Relaxed structures from a DFT study of Pd on Mo's site in free-standing monolayer 2H-MoTe2

They can include metastable forms and reference structures, such as a clean host or a free molecule. Learned potentials proposed many of the starting structures, and made any amorphous part.

A slab (Mo35PdTe72, charge +2, net moment 2 μB), relaxed in r2SCAN+rVV10:
108
Lattice="21.2375 0 0 -10.6187 18.3922 0 0 0 20" pbc="T T F"
Te 3.589 2.061 8.18
Te 7.1 2.051 8.209
Te 10.619 2.055 8.193
Te 14.137 2.051 8.209
Te 17.649 2.06 8.181
Te -1.77 5.118 8.155
Te 1.769 5.118 8.155
Te 5.318 5.127 8.208
Te 8.854 5.121 8.202
Te 12.384 5.121 8.202
Te 15.919 5.127 8.208
Te -3.546 8.171 8.204
Te 0 8.154 8.226
Te 3.546 8.171 8.204
Te 7.087 8.183 8.194
Te 10.618 8.185 8.203
Te 14.15 8.183 8.194
Te -5.309 11.234 8.204
Te -1.767 11.231 8.198
Te 1.766 11.231 8.198
Te 5.308 11.233 8.204
Te 8.85 11.248 8.205
Te 12.387 11.248 8.205
Te -7.044 14.292 8.178
Te -3.527 14.298 8.214
Te 0 14.296 8.198
Te 3.527 14.298 8.214
Te 7.043 14.292 8.178
Te 10.618 14.325 8.205
Te -5.244 17.35 8.155
Te 5.243 17.35 8.155
Te -1.754 17.373 8.202
Te 1.754 17.373 8.202
Te -8.737 17.372 8.268
Te 8.736 17.371 8.266
Te 0 1.969 8.376
Mo 3.721 0.042 10
Mo 10.619 0.019 10
Mo 17.517 0.042 10
Mo 5.326 3.079 10
Mo 8.863 3.075 10
Mo 12.374 3.075 10
Mo 15.912 3.08 10
Mo 1.882 3.15 10
Mo 19.356 3.151 10
Mo -3.518 6.12 10
Mo 0 6.063 10
Mo 3.517 6.12 10
Mo 7.086 6.15 10
Mo 10.619 6.143 10
Mo 14.151 6.15 10
Mo -1.783 9.193 10
Mo 1.783 9.193 10
Mo 5.322 9.19 10
Mo 8.846 9.207 10
Mo 12.391 9.207 10
Mo 15.915 9.19 10
Mo -3.535 12.247 10
Mo 3.535 12.247 10
Mo -7.076 12.276 10
Mo 0 12.253 10
Mo 7.076 12.275 10
Mo 10.618 12.279 10
Mo -8.789 15.286 10
Mo -5.312 15.342 10
Mo -1.755 15.33 10
Mo 1.755 15.33 10
Mo 5.312 15.342 10
Mo 8.788 15.286 10
Pd 10.617 18.132 10
Mo -3.533 18.382 10
Mo 3.533 18.382 10
Te 0 1.969 11.624
Te -8.737 17.372 11.732
Te 8.736 17.371 11.734
Te 3.588 2.061 11.82
Te 7.1 2.051 11.791
Te 10.619 2.055 11.807
Te 14.137 2.051 11.791
Te 17.649 2.06 11.819
Te -1.77 5.118 11.845
Te 1.769 5.118 11.845
Te 5.318 5.127 11.792
Te 8.854 5.121 11.798
Te 12.384 5.121 11.798
Te 15.919 5.128 11.792
Te -3.546 8.171 11.796
Te 0 8.154 11.774
Te 3.546 8.171 11.796
Te 7.087 8.183 11.806
Te 10.619 8.185 11.797
Te 14.15 8.183 11.806
Te -5.309 11.234 11.796
Te -1.767 11.231 11.802
Te 1.766 11.231 11.802
Te 5.308 11.234 11.796
Te 8.85 11.248 11.795
Te 12.387 11.248 11.795
Te -7.044 14.292 11.822
Te -3.527 14.298 11.786
Te 0 14.296 11.802
Te 3.527 14.298 11.786
Te 7.043 14.292 11.822
Te 10.618 14.325 11.795
Te -5.244 17.35 11.845
Te 5.243 17.35 11.845
Te -1.754 17.373 11.798
Te 1.754 17.373 11.798

A slab (Mo35PdTe72, charge +2), relaxed in r2SCAN+rVV10:
108
Lattice="21.2375 0 0 -10.6187 18.3922 0 0 0 20" pbc="T T F"
Te 3.644 2.104 8.148
Te 14.156 2.045 8.196
Te 17.699 2.03 8.197
Te 7.124 2.05 8.217
Te 10.634 2.051 8.197
Te -1.75 5.091 8.171
Te 1.793 5.121 8.169
Te 5.337 5.144 8.217
Te 8.87 5.121 8.193
Te 12.398 5.114 8.206
Te 15.933 5.1 8.21
Te -3.544 8.157 8.213
Te 0.002 8.154 8.225
Te 3.546 8.181 8.192
Te 7.093 8.184 8.197
Te 10.627 8.181 8.206
Te 14.158 8.174 8.189
Te -5.327 11.245 8.214
Te -1.783 11.233 8.195
Te 1.754 11.23 8.202
Te 5.297 11.226 8.205
Te 8.848 11.238 8.196
Te 12.383 11.249 8.21
Te -7.085 14.332 8.172
Te -3.557 14.318 8.225
Te -0.016 14.297 8.202
Te 3.506 14.286 8.199
Te 7.016 14.26 8.182
Te 10.607 14.313 8.197
Te 5.238 17.339 8.182
Te 8.697 17.282 8.201
Te -5.287 17.385 8.169
Te -1.76 17.373 8.192
Te 1.752 17.368 8.205
Te 0.092 1.995 8.339
Te -8.844 17.473 8.338
Mo 10.613 0.009 10
Mo 14.148 0.004 10
Mo 3.69 0.142 10
Mo 15.931 3.044 10
Mo 1.967 3.124 10
Mo 5.348 3.088 10
Mo 8.888 3.087 10
Mo 12.405 3.062 10
Mo 19.448 3.089 10
Mo -3.509 6.09 10
Mo 0.004 6.068 10
Mo 10.628 6.136 10
Mo 14.169 6.143 10
Mo 3.53 6.157 10
Mo 7.117 6.154 10
Mo -1.78 9.195 10
Mo 1.787 9.191 10
Mo 5.314 9.187 10
Mo 8.853 9.212 10
Mo 12.404 9.2 10
Mo 15.907 9.184 10
Mo -7.1 12.309 10
Mo -3.546 12.254 10
Mo -0.018 12.251 10
Mo 3.524 12.252 10
Mo 7.077 12.251 10
Mo 10.602 12.274 10
Mo -1.766 15.345 10
Mo 1.754 15.319 10
Mo 5.278 15.309 10
Mo 8.777 15.265 10
Mo 12.399 15.298 10
Mo -5.362 15.363 10
Pd 10.358 18.237 10
Mo -3.521 18.371 10
Mo 6.99 18.36 10
Te 0.092 1.995 11.661
Te -8.843 17.473 11.662
Te 14.156 2.045 11.804
Te 17.699 2.03 11.803
Te 7.124 2.051 11.783
Te 10.634 2.051 11.802
Te -1.75 5.091 11.828
Te 1.793 5.121 11.831
Te 5.337 5.145 11.783
Te 8.87 5.121 11.806
Te 12.398 5.113 11.794
Te 15.933 5.1 11.79
Te -3.544 8.157 11.787
Te 0.002 8.154 11.775
Te 3.546 8.181 11.808
Te 7.093 8.184 11.803
Te 10.627 8.181 11.794
Te 14.157 8.174 11.811
Te -5.327 11.245 11.787
Te -1.783 11.233 11.805
Te 1.754 11.23 11.798
Te 5.298 11.226 11.794
Te 8.848 11.238 11.804
Te 12.383 11.249 11.791
Te -7.085 14.332 11.829
Te -3.557 14.318 11.775
Te -0.016 14.297 11.798
Te 3.506 14.286 11.801
Te 7.016 14.26 11.817
Te 10.607 14.313 11.803
Te 5.238 17.339 11.817
Te 8.697 17.283 11.799
Te -5.287 17.385 11.831
Te -1.76 17.373 11.808
Te 1.752 17.368 11.795
Te 3.644 2.105 11.852

A slab (Mo35PdTe72, charge +2, net moment 4 μB), relaxed in r2SCAN+rVV10:
108
Lattice="21.2375 0 0 -10.6187 18.3922 0 0 0 20" pbc="T T F"
Te -1.766 5.16 8.143
Te 1.765 5.157 8.146
Te 5.256 17.342 8.149
Te 3.551 2.043 8.206
Te 7.085 2.039 8.202
Te 10.618 2.048 8.198
Te 14.152 2.038 8.203
Te 17.687 2.043 8.209
Te 5.307 5.115 8.214
Te 8.85 5.108 8.203
Te 12.386 5.108 8.203
Te 15.93 5.116 8.213
Te -3.548 8.18 8.2
Te 0 8.181 8.223
Te 3.547 8.18 8.199
Te 7.08 8.173 8.196
Te 10.618 8.175 8.198
Te 14.156 8.173 8.196
Te -5.304 11.232 8.196
Te -1.767 11.24 8.196
Te 1.766 11.24 8.196
Te 5.304 11.232 8.196
Te 8.845 11.235 8.21
Te 12.391 11.235 8.209
Te -7.038 14.281 8.173
Te -3.53 14.295 8.211
Te 0 14.301 8.195
Te 3.53 14.295 8.213
Te 7.038 14.282 8.172
Te 10.619 14.293 8.191
Te -5.258 17.343 8.154
Te -1.76 17.368 8.203
Te 1.759 17.368 8.204
Te -0.002 2.076 8.331
Te -8.793 17.345 8.288
Te 8.796 17.349 8.295
Mo 10.617 0.009 10
Mo 5.322 3.063 10
Mo 8.848 3.062 10
Mo 12.388 3.061 10
Mo 15.913 3.065 10
Mo -1.85 3.216 10
Mo 1.851 3.208 10
Mo -3.506 6.137 10
Mo -0.002 6.103 10
Mo 3.507 6.139 10
Mo 7.086 6.139 10
Mo 10.618 6.137 10
Mo 14.152 6.139 10
Mo -1.789 9.206 10
Mo 1.789 9.206 10
Mo 5.315 9.197 10
Mo 8.845 9.185 10
Mo 12.391 9.187 10
Mo 15.921 9.198 10
Mo -3.536 12.245 10
Mo 3.536 12.243 10
Mo -7.061 12.258 10
Mo -0.001 12.263 10
Mo 7.059 12.26 10
Mo 10.619 12.266 10
Mo 8.796 15.212 10
Mo 12.441 15.214 10
Mo -5.307 15.338 10
Mo -1.759 15.322 10
Mo 1.758 15.323 10
Mo 5.308 15.341 10
Pd 10.627 18.335 10
Mo -6.928 18.376 10
Mo -3.54 18.376 10
Mo 3.542 18.374 10
Mo 6.919 18.372 10
Te -0.002 2.076 11.669
Te -8.793 17.345 11.712
Te 8.796 17.349 11.705
Te 3.551 2.043 11.794
Te 7.085 2.039 11.798
Te 10.618 2.048 11.802
Te 14.152 2.038 11.797
Te 17.687 2.043 11.791
Te 5.307 5.115 11.786
Te 8.85 5.108 11.798
Te 12.386 5.108 11.797
Te 15.93 5.115 11.787
Te -3.548 8.18 11.8
Te 0 8.181 11.777
Te 3.547 8.18 11.801
Te 7.08 8.173 11.804
Te 10.618 8.175 11.802
Te 14.156 8.173 11.804
Te -5.304 11.232 11.804
Te -1.767 11.24 11.804
Te 1.766 11.24 11.804
Te 5.304 11.232 11.804
Te 8.845 11.235 11.79
Te 12.391 11.235 11.791
Te -7.038 14.281 11.827
Te -3.53 14.295 11.789
Te 0 14.301 11.805
Te 3.53 14.295 11.787
Te 7.038 14.283 11.828
Te 10.619 14.294 11.809
Te -5.258 17.343 11.846
Te -1.76 17.368 11.797
Te 1.759 17.368 11.796
Te -1.766 5.16 11.857
Te 1.765 5.157 11.854
Te 5.256 17.342 11.851

A slab (Mo35PdTe72, net moment 2 μB), relaxed in r2SCAN+rVV10:
108
Lattice="21.2375 0 0 -10.6187 18.3922 0 0 0 20" pbc="T T F"
Te -1.756 5.177 8.118
Te -5.229 17.339 8.143
Te 5.209 17.319 8.12
Te 7.098 2.04 8.214
Te 10.625 2.049 8.198
Te 14.157 2.035 8.207
Te 3.571 2.059 8.212
Te 5.309 5.124 8.217
Te 8.853 5.114 8.207
Te 12.398 5.11 8.214
Te 15.941 5.111 8.212
Te 1.767 5.163 8.151
Te -3.546 8.181 8.213
Te 0.004 8.186 8.223
Te 3.547 8.188 8.202
Te 7.086 8.181 8.201
Te 10.622 8.18 8.207
Te 14.157 8.177 8.197
Te -5.307 11.238 8.204
Te -1.768 11.24 8.196
Te 1.762 11.241 8.198
Te 5.303 11.234 8.203
Te 8.847 11.248 8.209
Te 12.39 11.248 8.213
Te -7.042 14.298 8.182
Te -3.525 14.296 8.216
Te -0.004 14.295 8.196
Te 3.513 14.287 8.21
Te 7.027 14.287 8.183
Te 10.62 14.322 8.208
Te -1.749 17.366 8.2
Te 1.749 17.365 8.208
Te 17.717 2.027 8.257
Te -8.749 17.384 8.284
Te 8.736 17.361 8.28
Te 0.008 2.005 8.393
Mo 10.615 0.01 10
Mo 5.337 3.076 10
Mo 8.869 3.068 10
Mo 12.389 3.055 10
Mo 15.907 3.071 10
Mo 1.866 3.221 10
Mo -1.8 3.284 10
Mo -3.499 6.127 10
Mo -0.008 6.114 10
Mo 7.087 6.148 10
Mo 10.622 6.137 10
Mo 14.173 6.146 10
Mo 3.511 6.154 10
Mo -1.778 9.214 10
Mo 1.786 9.213 10
Mo 5.317 9.199 10
Mo 8.85 9.205 10
Mo 12.396 9.198 10
Mo 15.913 9.2 10
Mo -3.532 12.246 10
Mo 3.528 12.245 10
Mo -7.065 12.276 10
Mo -0.006 12.259 10
Mo 7.061 12.265 10
Mo 10.616 12.275 10
Mo -8.789 15.27 10
Mo -5.299 15.338 10
Mo -1.75 15.326 10
Mo 1.747 15.317 10
Mo 5.275 15.335 9.999
Mo 8.779 15.25 9.999
Pd 10.605 18.158 10
Mo 6.841 18.296 9.999
Mo -6.861 18.385 10
Mo -3.518 18.362 10
Mo 3.534 18.364 10
Te 0.008 2.004 11.607
Te 17.717 2.027 11.742
Te -8.75 17.384 11.716
Te 8.736 17.361 11.719
Te 7.099 2.04 11.786
Te 10.625 2.049 11.802
Te 14.157 2.035 11.793
Te 3.571 2.058 11.788
Te 5.309 5.124 11.783
Te 8.853 5.114 11.793
Te 12.398 5.11 11.787
Te 15.942 5.111 11.788
Te 1.767 5.163 11.85
Te -3.546 8.181 11.787
Te 0.004 8.186 11.777
Te 3.547 8.188 11.798
Te 7.086 8.182 11.799
Te 10.622 8.18 11.793
Te 14.157 8.177 11.803
Te -5.307 11.239 11.797
Te -1.768 11.24 11.804
Te 1.762 11.241 11.802
Te 5.303 11.234 11.797
Te 8.847 11.249 11.791
Te 12.39 11.248 11.787
Te -7.042 14.298 11.818
Te -3.525 14.296 11.784
Te -0.004 14.295 11.804
Te 3.513 14.287 11.789
Te 7.027 14.287 11.815
Te 10.62 14.322 11.791
Te -1.749 17.366 11.8
Te 1.749 17.365 11.791
Te -1.756 5.177 11.882
Te -5.229 17.339 11.857
Te 5.209 17.319 11.879

A slab (Mo35PdTe72, net moment 2 μB), relaxed in r2SCAN+rVV10:
108
Lattice="21.2375 0 0 -10.6187 18.3922 0 0 0 20" pbc="T T F"
Te -1.77 5.173 8.137
Te 1.792 5.199 8.123
Te 7.026 14.246 8.146
Te 8.704 17.238 8.115
Te 5.235 17.337 8.133
Te 3.575 2.025 8.233
Te 7.089 2.023 8.221
Te 10.618 2.038 8.191
Te 14.151 2.036 8.174
Te 17.705 2.038 8.163
Te 0.067 2.198 8.16
Te 5.314 5.11 8.21
Te 8.85 5.1 8.2
Te 12.389 5.105 8.192
Te 15.931 5.115 8.177
Te -3.546 8.193 8.188
Te 0.001 8.202 8.196
Te 3.552 8.195 8.189
Te 7.087 8.168 8.193
Te 10.625 8.168 8.198
Te 14.158 8.174 8.19
Te -5.312 11.245 8.205
Te 1.762 11.246 8.186
Te 5.302 11.224 8.187
Te 8.856 11.228 8.202
Te 12.403 11.236 8.214
Te -1.775 11.251 8.19
Te -7.071 14.315 8.206
Te -3.551 14.31 8.235
Te -0.01 14.3 8.191
Te 3.516 14.288 8.186
Te 10.646 14.29 8.198
Te -5.292 17.348 8.189
Te -1.765 17.362 8.199
Te 1.749 17.361 8.184
Te -8.973 17.466 8.494
Pd 20.683 0.278 9.82
Mo -1.756 3.156 9.929
Mo 6.997 18.325 9.924
Mo 10.623 -0.002 9.991
Mo 5.335 3.074 10.008
Mo 8.867 3.058 9.997
Mo 12.395 3.054 9.98
Mo 15.93 3.059 9.953
Mo 1.87 3.249 9.97
Mo -3.528 6.139 9.97
Mo 0.006 6.137 9.969
Mo 7.087 6.137 9.993
Mo 10.622 6.125 9.99
Mo 14.167 6.129 9.98
Mo 3.525 6.164 9.988
Mo -1.778 9.214 9.984
Mo 1.781 9.214 9.985
Mo 5.319 9.198 9.989
Mo 8.851 9.187 9.991
Mo 12.397 9.185 9.996
Mo 15.921 9.193 9.991
Mo -3.536 12.246 10.002
Mo 3.534 12.25 9.984
Mo 7.062 12.249 9.984
Mo -7.065 12.27 10.012
Mo -0.003 12.262 9.99
Mo 10.623 12.253 10
Mo 8.796 15.188 9.962
Mo -5.33 15.339 10.03
Mo -1.751 15.329 10.002
Mo 1.759 15.321 9.983
Mo 5.298 15.318 9.965
Mo -3.522 18.349 10.012
Mo 3.531 18.377 9.969
Mo 12.42 15.221 10.054
Mo -6.911 18.377 10.068
Te 17.729 2.021 11.705
Te 0.06 2.068 11.65
Te 8.815 17.304 11.683
Te 7.099 2.033 11.79
Te 10.635 2.041 11.788
Te 14.176 2.037 11.762
Te 3.555 2.083 11.798
Te -1.763 5.125 11.775
Te 5.31 5.128 11.782
Te 8.854 5.104 11.787
Te 12.399 5.099 11.774
Te 15.942 5.093 11.759
Te 1.771 5.187 11.826
Te -3.539 8.171 11.776
Te -0.001 8.185 11.763
Te 3.547 8.195 11.786
Te 7.084 8.172 11.79
Te 10.622 8.164 11.787
Te 14.163 8.159 11.788
Te -5.303 11.225 11.798
Te -1.764 11.237 11.795
Te 1.768 11.243 11.787
Te 5.302 11.232 11.786
Te 8.842 11.227 11.781
Te 12.394 11.226 11.792
Te -3.526 14.295 11.789
Te 0.008 14.298 11.793
Te 3.532 14.299 11.768
Te 7.029 14.273 11.793
Te 10.59 14.279 11.811
Te -8.745 17.339 11.806
Te -1.74 17.363 11.803
Te 1.773 17.365 11.778
Te 5.286 17.353 11.774
Te -7.048 14.277 11.862
Te -5.23 17.342 11.885

A slab (Mo35PdTe72), relaxed in r2SCAN+rVV10:
108
Lattice="21.2375 0 0 -10.6187 18.3922 0 0 0 20" pbc="T T F"
Te 7.101 2.047 8.219
Te 14.134 2.047 8.219
Te 3.606 2.074 8.168
Te 10.617 2.052 8.201
Te 17.628 2.074 8.168
Te -1.771 5.091 8.175
Te 1.768 5.09 8.175
Te 5.314 5.137 8.218
Te 8.852 5.125 8.203
Te 12.383 5.125 8.203
Te 15.92 5.137 8.218
Te -0.002 8.143 8.233
Te -3.54 8.175 8.201
Te 3.537 8.175 8.201
Te 7.082 8.192 8.201
Te 10.617 8.195 8.211
Te 14.152 8.192 8.201
Te -5.304 11.238 8.209
Te -1.765 11.23 8.199
Te 1.762 11.23 8.199
Te 5.301 11.238 8.208
Te 8.847 11.265 8.21
Te 12.387 11.265 8.21
Te -7.036 14.296 8.173
Te -3.525 14.3 8.218
Te -0.002 14.292 8.2
Te 3.521 14.3 8.218
Te 7.033 14.295 8.173
Te 10.617 14.354 8.226
Te -5.24 17.355 8.162
Te -1.749 17.366 8.197
Te 1.746 17.367 8.197
Te 5.237 17.355 8.162
Te -8.712 17.389 8.274
Te 8.706 17.388 8.272
Te -0.002 1.873 8.427
Mo 10.617 0.004 10
Mo 3.754 0.092 10
Mo 17.48 0.092 10
Mo 1.907 3.101 10
Mo 5.324 3.084 10
Mo 8.865 3.082 10
Mo 12.37 3.082 10
Mo 15.911 3.084 10
Mo 19.327 3.102 10
Mo -3.512 6.144 10
Mo -0.001 6.058 10
Mo 3.509 6.144 10
Mo 10.617 6.147 10
Mo 7.093 6.158 10
Mo 14.142 6.158 10
Mo -1.784 9.197 10
Mo 1.781 9.197 10
Mo 5.308 9.195 10
Mo 8.843 9.221 10
Mo 12.391 9.221 10
Mo 15.926 9.195 10
Mo -3.528 12.249 10.001
Mo 3.525 12.249 10
Mo -7.068 12.284 10
Mo -0.002 12.251 10
Mo 7.064 12.283 10
Mo 10.617 12.291 10
Mo -8.752 15.296 10
Mo -5.31 15.336 10
Mo -1.75 15.33 10
Mo 1.746 15.33 10
Mo 5.307 15.336 10
Mo 8.749 15.296 10
Pd 10.615 17.99 10
Mo -3.511 18.362 10
Mo 3.508 18.362 10
Te -0.002 1.873 11.572
Te -8.712 17.389 11.726
Te 8.706 17.388 11.728
Te 7.101 2.047 11.78
Te 14.134 2.047 11.78
Te 3.606 2.075 11.832
Te 10.617 2.052 11.798
Te 17.628 2.074 11.832
Te -1.771 5.091 11.825
Te 1.768 5.09 11.825
Te 5.314 5.137 11.782
Te 8.852 5.125 11.797
Te 12.383 5.125 11.796
Te 15.92 5.137 11.782
Te -0.002 8.143 11.768
Te -3.54 8.175 11.8
Te 3.537 8.175 11.8
Te 7.082 8.192 11.799
Te 10.617 8.195 11.79
Te 14.152 8.192 11.799
Te -5.304 11.238 11.792
Te -1.765 11.23 11.802
Te 1.762 11.23 11.801
Te 5.3 11.238 11.792
Te 8.847 11.265 11.791
Te 12.387 11.265 11.791
Te -7.036 14.296 11.828
Te -3.525 14.3 11.782
Te -0.002 14.292 11.8
Te 3.521 14.3 11.782
Te 7.033 14.296 11.828
Te 10.617 14.354 11.775
Te -5.24 17.355 11.838
Te -1.749 17.367 11.803
Te 1.746 17.367 11.803
Te 5.236 17.355 11.838

A slab (Mo35PdTe72, net moment 4 μB), relaxed in r2SCAN+rVV10:
108
Lattice="21.2375 0 0 -10.6187 18.3922 0 0 0 20" pbc="T T F"
Te -1.761 5.199 8.134
Te 1.764 5.199 8.134
Te -7.003 14.272 8.146
Te 7.006 14.271 8.146
Te -5.228 17.32 8.132
Te 5.232 17.32 8.132
Te 7.082 2.036 8.21
Te 10.621 2.048 8.197
Te 14.159 2.036 8.21
Te 5.303 5.113 8.211
Te 8.847 5.108 8.211
Te 12.394 5.108 8.211
Te 15.938 5.113 8.211
Te -3.545 8.188 8.208
Te 0.002 8.206 8.215
Te 3.549 8.188 8.208
Te 7.085 8.174 8.197
Te 10.621 8.179 8.21
Te 14.156 8.174 8.197
Te -5.3 11.23 8.206
Te -1.762 11.244 8.195
Te 1.765 11.244 8.195
Te 5.304 11.23 8.206
Te 8.845 11.245 8.211
Te 12.396 11.246 8.211
Te -3.511 14.289 8.214
Te 0.002 14.298 8.194
Te 3.515 14.289 8.214
Te 10.62 14.328 8.243
Te -1.753 17.369 8.207
Te 1.756 17.369 8.207
Te 3.522 2.033 8.252
Te 17.719 2.033 8.252
Te 0.002 2.096 8.332
Te -8.781 17.346 8.313
Te 8.785 17.346 8.312
Mo 10.621 0.014 10
Mo 5.329 3.075 10
Mo 8.856 3.055 10
Mo 12.385 3.055 10
Mo 15.912 3.075 10
Mo -1.8 3.283 10
Mo 1.804 3.283 10
Mo -3.511 6.143 10
Mo 0.002 6.149 10
Mo 3.515 6.143 10
Mo 7.074 6.142 10
Mo 10.621 6.132 10
Mo 14.167 6.142 10
Mo -1.777 9.22 10
Mo 1.781 9.22 10
Mo 5.324 9.192 10
Mo 8.841 9.198 10
Mo 12.4 9.198 10
Mo 15.917 9.192 10
Mo -3.523 12.243 10
Mo 3.527 12.243 10
Mo -7.055 12.276 10
Mo 0.002 12.262 10
Mo 7.059 12.276 10
Mo 10.62 12.251 10
Mo -8.697 15.208 10
Mo 8.701 15.209 10
Mo -5.288 15.321 10
Mo -1.744 15.323 10
Mo 1.748 15.323 10
Mo 5.292 15.321 10
Mo -6.867 18.311 10
Mo 6.871 18.311 10
Mo -3.539 18.365 10
Mo 3.542 18.365 10
Pd 10.62 18.359 10
Te 3.522 2.033 11.748
Te 17.719 2.033 11.748
Te 0.002 2.096 11.668
Te -8.782 17.346 11.687
Te 8.785 17.346 11.688
Te 7.082 2.036 11.79
Te 10.621 2.048 11.803
Te 14.159 2.036 11.79
Te 5.303 5.113 11.789
Te 8.847 5.108 11.789
Te 12.394 5.108 11.789
Te 15.938 5.113 11.789
Te -3.545 8.188 11.792
Te 0.002 8.206 11.785
Te 3.549 8.188 11.792
Te 7.085 8.174 11.803
Te 10.621 8.179 11.79
Te 14.156 8.174 11.803
Te -5.3 11.23 11.793
Te -1.762 11.244 11.805
Te 1.765 11.244 11.805
Te 5.304 11.23 11.793
Te 8.845 11.245 11.789
Te 12.396 11.246 11.789
Te -3.511 14.289 11.786
Te 0.002 14.298 11.805
Te 3.515 14.289 11.786
Te 10.62 14.328 11.757
Te -1.753 17.369 11.792
Te 1.756 17.369 11.792
Te -1.761 5.199 11.866
Te 1.764 5.199 11.867
Te -7.003 14.271 11.854
Te 7.006 14.271 11.854
Te -5.228 17.32 11.868
Te 5.232 17.32 11.868

A slab (Mo35PdTe72, net moment 2 μB), relaxed in r2SCAN+rVV10:
108
Lattice="21.2375 0 0 -10.6187 18.3922 0 0 0 20" pbc="T T F"
Te -1.759 5.177 8.119
Te -5.231 17.338 8.142
Te 5.207 17.318 8.121
Te 7.096 2.038 8.215
Te 10.622 2.048 8.198
Te 14.154 2.034 8.207
Te 3.568 2.057 8.213
Te 5.306 5.123 8.217
Te 8.85 5.113 8.207
Te 12.395 5.109 8.213
Te 15.938 5.111 8.211
Te 1.764 5.163 8.15
Te -3.549 8.181 8.213
Te 0.001 8.186 8.223
Te 3.544 8.187 8.202
Te 7.083 8.18 8.201
Te 10.619 8.179 8.207
Te 14.154 8.177 8.197
Te -5.31 11.238 8.203
Te -1.771 11.24 8.195
Te 1.759 11.24 8.198
Te 5.3 11.233 8.203
Te 8.844 11.247 8.209
Te 12.387 11.247 8.214
Te -7.045 14.297 8.182
Te -3.527 14.295 8.217
Te -0.007 14.294 8.196
Te 3.51 14.286 8.211
Te 7.024 14.287 8.184
Te 10.617 14.321 8.208
Te -1.752 17.365 8.2
Te 1.746 17.365 8.209
Te 17.713 2.028 8.258
Te -8.752 17.383 8.284
Te 8.735 17.361 8.281
Te 0.005 2.007 8.392
Mo 10.612 0.009 10
Mo 5.334 3.075 10
Mo 8.866 3.067 10
Mo 12.386 3.054 10
Mo 15.904 3.071 10
Mo 1.863 3.222 10
Mo -1.804 3.283 10
Mo -3.503 6.127 10
Mo -0.011 6.114 10
Mo 7.084 6.147 10
Mo 10.619 6.136 10
Mo 14.169 6.145 10
Mo 3.508 6.154 10
Mo -1.781 9.214 10
Mo 1.783 9.213 10
Mo 5.314 9.198 10
Mo 8.847 9.204 10
Mo 12.393 9.196 10
Mo 15.91 9.2 10
Mo -3.535 12.245 10
Mo 3.525 12.244 10
Mo -7.068 12.275 10
Mo -0.008 12.259 10
Mo 7.059 12.264 10
Mo 10.612 12.275 10
Mo 8.778 15.249 10
Mo -8.792 15.268 10
Mo -5.303 15.337 10
Mo -1.752 15.326 10
Mo 1.744 15.316 10
Mo 5.272 15.335 10
Pd 10.604 18.162 9.999
Mo 6.838 18.297 10
Mo -6.864 18.382 10
Mo -3.521 18.36 10
Mo 3.531 18.364 10
Te 0.005 2.006 11.608
Te 17.713 2.027 11.742
Te -8.753 17.384 11.715
Te 8.736 17.362 11.718
Te 7.096 2.039 11.786
Te 10.622 2.048 11.803
Te 14.154 2.034 11.793
Te 3.567 2.057 11.787
Te 5.306 5.123 11.783
Te 8.85 5.113 11.793
Te 12.395 5.109 11.786
Te 15.938 5.111 11.788
Te -3.549 8.181 11.787
Te 0.001 8.186 11.777
Te 3.544 8.187 11.798
Te 7.083 8.18 11.799
Te 10.619 8.179 11.793
Te 14.154 8.177 11.803
Te -5.31 11.238 11.797
Te -1.771 11.24 11.805
Te 1.759 11.24 11.802
Te 5.3 11.233 11.797
Te 8.844 11.247 11.791
Te 12.387 11.247 11.787
Te -7.045 14.297 11.818
Te -3.527 14.295 11.783
Te -0.007 14.294 11.804
Te 3.51 14.286 11.789
Te 7.024 14.287 11.816
Te 10.617 14.321 11.792
Te -1.752 17.365 11.8
Te 1.746 17.365 11.792
Te -1.759 5.177 11.881
Te 1.764 5.163 11.85
Te -5.231 17.338 11.858
Te 5.207 17.319 11.879
